Relaxed surfaces of LiLa2Ni4Ge3 (P-4m2)

Miller indices refer to the conventional cell with roughly a = 4.2 Å, c = 9.9 Å. A slab's termination, or an adsorbate's site, needn't be the most stable one. Unless it was free, the lattice is the bulk crystal's, which may come from another functional.

A (112) slab (9 Ge, 6 La, 3 Li and 12 Ni atoms), relaxed in r2SCAN with the first 10 atoms held:
30
Lattice="5.8939 0 0 0 11.3894 0 0 0 21.9493" pbc="T T F"
Ge 4.42 2.92 10.342
Ni 4.42 8.658 10.367
Ni 0 1.12 10.975
Ni 2.947 1.12 10.975
La 1.473 3.956 10.968
Ge 0 6.814 10.975
Li 2.947 6.814 10.975
La 1.473 9.672 10.981
Ni 4.42 4.971 11.582
Ge 4.42 10.708 11.608
Ge 1.49 4.474 7.907
Li 0.03 8.347 8.071
Ni 1.79 10.138 8.173
La 4.353 0.034 8.496
La 4.452 5.408 8.477
Ge 3.008 8.23 8.55
Ni 0.168 2.692 8.684
Ni 2.739 2.683 8.726
Ni 1.434 6.522 9.003
Ge 1.427 0.805 9.105
Ge 1.427 1.434 12.844
Ni 1.434 7.107 12.946
Ni 2.739 10.946 13.223
Ni 0.168 10.937 13.265
Ge 3.008 5.399 13.4
La 4.353 2.205 13.453
La 4.452 8.22 13.473
Ni 1.79 3.491 13.777
Li 0.03 5.281 13.878
Ge 1.49 9.155 14.042

A (112) slab with CO added as an adsorbate (1 C, 9 Ge, 6 La, 3 Li, 12 Ni and 1 O atoms), relaxed in r2SCAN with the first 18 atoms held:
32
Lattice="5.8939 0 0 0 11.3894 0 0 0 21.9493" pbc="T T F"
Ge 1.49 4.474 6.657
Li 0.03 8.347 6.821
Ni 1.79 10.138 6.923
La 4.353 0.034 7.246
La 4.452 5.408 7.227
Ge 3.008 8.23 7.3
Ni 0.168 2.692 7.434
Ni 2.739 2.683 7.476
Ni 1.434 6.522 7.753
Ge 1.427 0.805 7.855
Ge 4.42 2.92 9.092
Ni 4.42 8.658 9.117
Ni 0 1.12 9.725
Ni 2.947 1.12 9.725
La 1.473 3.956 9.718
Ge 0 6.814 9.725
Li 2.947 6.814 9.725
La 1.473 9.672 9.731
Ge 4.418 10.706 10.345
Ni 4.57 4.959 10.448
Ge 1.45 1.48 11.585
Ni 1.442 7.011 11.697
Ni 0.202 10.927 11.96
Ni 2.717 10.93 11.952
Ge 2.979 5.237 12.152
La 4.428 8.194 12.185
La 4.356 2.201 12.296
Ge 1.471 9.093 12.75
Ni 1.572 3.46 12.862
Li 0.049 5.293 12.922
C 0.464 3.183 14.137
O 5.458 2.81 14.807

A (112) slab (9 Ge, 6 La, 3 Li and 12 Ni atoms), relaxed in r2SCAN with the first 18 atoms held:
30
Lattice="5.8939 0 0 0 11.3894 0 0 0 21.9493" pbc="T T F"
Ge 1.49 4.474 6.657
Li 0.03 8.347 6.821
Ni 1.79 10.138 6.923
La 4.353 0.034 7.246
La 4.452 5.408 7.227
Ge 3.008 8.23 7.3
Ni 0.168 2.692 7.434
Ni 2.739 2.683 7.476
Ni 1.434 6.522 7.753
Ge 1.427 0.805 7.855
Ge 4.42 2.92 9.092
Ni 4.42 8.658 9.117
Ni 0 1.12 9.725
Ni 2.947 1.12 9.725
La 1.473 3.956 9.718
Ge 0 6.814 9.725
Li 2.947 6.814 9.725
La 1.473 9.672 9.731
Ge 4.427 10.705 10.335
Ni 4.544 4.958 10.426
Ge 1.434 1.421 11.587
Ni 1.446 7.097 11.695
Ni 0.167 10.926 12.011
Ni 2.749 10.933 11.966
La 4.365 2.208 12.198
Ge 3.028 5.386 12.157
La 4.458 8.216 12.219
Ni 1.814 3.472 12.526
Li 0.101 5.285 12.748
Ge 1.496 9.145 12.79
